Relaxed structures: P4/nmm SnO(001) on P43212 Cu2S(101)

3 cells of SnO(001) on 1 of Cu2S(101), with [100] along [010]; the film is strained by +4.5% and +3.6% in the plane and −0.9% along its normal. The learned potential PET-MAD placed the film on the substrate, for up to three pairs of terminations. DFT then relaxed up to 6 Å on each side of the interface, with the rest of the substrate held and the rest of the film rigid, and the same atoms of each slab alone.

The interface (48 Cu, 30 O, 24 S and 30 Sn atoms), relaxed in r2SCAN+rVV10:
132
Lattice="3.9683 0 0 0 11.8035 0 0 0 60.48" pbc="T T F"
S 2.312 8.39 7.742
Cu 0.335 9.281 8.131
S 0.281 11.798 8.729
Cu 2.308 10.469 8.917
Cu 2.368 1.155 9.042
Cu 3.381 7.188 9.184
S 1.907 3.257 9.515
Cu 3.878 4.151 10.008
Cu 1.49 8.325 10.279
Cu 0.446 1.541 10.579
Cu 0.301 10.56 10.668
S 0.519 6.276 10.784
Cu 2.539 5.673 11.638
Cu 2.267 3.015 11.738
S 2.293 9.864 11.736
Cu 3.635 7.995 12.139
Cu 1.633 0.177 12.437
S 3.648 1.327 12.682
S 1.974 4.513 13.506
Cu 0.005 5.604 13.82
Cu 1.332 9.548 13.821
Cu 0.652 2.766 14.135
S 0.01 7.798 14.441
Cu 3.963 11.735 14.46
Cu 1.979 7.152 15.374
S 1.994 11.089 15.394
Cu 2.636 4.317 15.699
Cu 1.99 1.479 16.014
Cu 3.316 9.338 16.014
S 3.958 2.57 16.328
S 1.974 5.847 17.244
Cu 0.005 6.938 17.557
Cu 1.332 10.882 17.558
Cu 0.652 4.1 17.872
Cu 3.963 1.265 18.197
S 0.01 9.132 18.178
S 1.994 0.62 19.131
Cu 1.979 8.486 19.111
Cu 2.636 5.651 19.437
Cu 1.99 2.813 19.752
Cu 3.316 10.672 19.751
S 3.958 3.904 20.065
S 1.974 7.182 20.981
Cu 1.332 0.413 21.295
Cu 0.005 8.272 21.295
Cu 0.652 5.434 21.61
Cu 3.963 2.599 21.935
S 0.01 10.466 21.915
Cu 1.979 9.82 22.849
S 1.994 1.954 22.868
Cu 2.636 6.985 23.174
Cu 3.316 0.203 23.488
Cu 1.99 4.147 23.489
S 3.958 5.238 23.803
S 1.744 8.421 24.663
Cu 3.721 9.603 24.764
Cu 1.644 1.86 25.168
S 0.337 11.763 25.503
Cu 0.409 6.696 25.573
Cu 0.437 4.085 25.732
Cu 2.318 11.044 26.456
S 2.393 3.458 26.633
Cu 2.694 8.276 26.693
Cu 3.563 1.474 26.991
Cu 1.853 5.498 27.488
S 3.868 6.612 27.802
Cu 0.166 10.827 28.329
S 2.138 9.766 28.374
Cu 1.978 2.954 28.804
Cu 1.586 7.604 28.947
Cu 2.147 0.394 28.977
S 0.166 1.511 29.229
Sn 2.042 3.611 31.284
Sn 2.004 7.48 31.406
Sn 2.028 11.45 31.479
O 0.052 3.628 32.335
O 2.028 1.73 32.449
O 2.049 5.54 32.447
O 0.015 7.456 32.431
O 2.023 9.35 32.517
O 0.051 11.449 32.582
Sn 0.046 1.701 33.53
Sn 0.056 5.508 33.527
Sn 0.038 9.424 33.593
Sn 2.025 3.568 35.989
Sn 2.025 7.502 35.989
Sn 2.025 11.437 35.989
O 2.025 1.6 37.101
O 0.04 3.567 37.089
O 2.025 5.534 37.101
O 0.04 7.502 37.089
O 2.025 9.469 37.101
O 0.04 11.436 37.089
Sn 0.04 1.601 38.197
Sn 0.04 5.536 38.197
Sn 0.04 9.47 38.197
Sn 2.025 3.568 40.717
Sn 2.025 7.502 40.717
Sn 2.025 11.437 40.717
O 2.025 1.6 41.829
O 0.04 3.567 41.817
O 2.025 5.534 41.829
O 0.04 7.502 41.817
O 2.025 9.469 41.829
O 0.04 11.436 41.817
Sn 0.04 1.601 42.925
Sn 0.04 5.536 42.925
Sn 0.04 9.47 42.925
Sn 2.025 3.568 45.445
Sn 2.025 7.502 45.445
Sn 2.025 11.437 45.445
O 0.04 3.567 46.545
O 0.04 7.502 46.545
O 0.04 11.436 46.545
O 2.025 1.6 46.557
O 2.025 5.534 46.557
O 2.025 9.469 46.557
Sn 0.04 1.601 47.654
Sn 0.04 5.536 47.654
Sn 0.04 9.47 47.654
Sn 2.022 3.572 50.3
Sn 2.022 7.507 50.3
Sn 2.022 11.441 50.3
O 2.021 1.603 51.415
O 0.035 3.573 51.398
O 2.021 5.538 51.415
O 0.035 7.508 51.398
O 2.021 9.472 51.415
O 0.035 11.442 51.398
Sn 0.039 1.605 52.512
Sn 0.039 5.54 52.512
Sn 0.039 9.474 52.512

The strained slab of P4/nmm SnO(001) alone (30 O and 30 Sn atoms), relaxed in r2SCAN+rVV10:
60
Lattice="3.9683 0 0 0 11.8035 0 0 0 34.56" pbc="T T F"
Sn 2.003 3.543 6.65
Sn 2.003 7.477 6.652
Sn 2.004 11.412 6.651
O 0.019 3.543 7.749
O 0.019 11.412 7.75
O 2.004 1.576 7.765
O 2.004 5.509 7.765
O 0.019 7.478 7.75
O 2.004 9.445 7.766
Sn 0.02 1.576 8.86
Sn 0.02 5.511 8.86
Sn 0.02 9.445 8.861
Sn 2.007 3.541 11.441
Sn 2.007 7.475 11.441
Sn 2.007 11.41 11.441
O 0.023 3.54 12.541
O 0.023 7.475 12.541
O 0.023 11.409 12.541
O 2.007 1.573 12.553
O 2.007 5.507 12.553
O 2.007 9.441 12.553
Sn 0.023 1.574 13.65
Sn 0.023 5.509 13.65
Sn 0.023 9.443 13.65
Sn 2.007 3.541 16.17
Sn 2.007 7.475 16.17
Sn 2.007 11.41 16.17
O 2.007 1.573 17.282
O 0.023 3.54 17.27
O 2.007 5.507 17.282
O 0.023 7.475 17.27
O 2.007 9.441 17.282
O 0.023 11.409 17.27
Sn 0.023 1.574 18.378
Sn 0.023 5.509 18.378
Sn 0.023 9.443 18.378
Sn 2.007 3.541 20.898
Sn 2.007 7.475 20.898
Sn 2.007 11.41 20.898
O 2.007 1.573 22.01
O 0.023 3.54 21.998
O 2.007 5.507 22.01
O 0.023 7.475 21.998
O 2.007 9.441 22.01
O 0.023 11.409 21.998
Sn 0.023 1.574 23.106
Sn 0.023 5.509 23.106
Sn 0.023 9.443 23.106
Sn 2.005 3.545 25.753
Sn 2.005 7.48 25.753
Sn 2.005 11.414 25.753
O 2.003 1.576 26.867
O 0.017 3.546 26.851
O 2.003 5.511 26.867
O 0.017 7.481 26.851
O 2.003 9.445 26.867
O 0.017 11.415 26.851
Sn 0.022 1.578 27.965
Sn 0.022 5.513 27.965
Sn 0.022 9.447 27.965
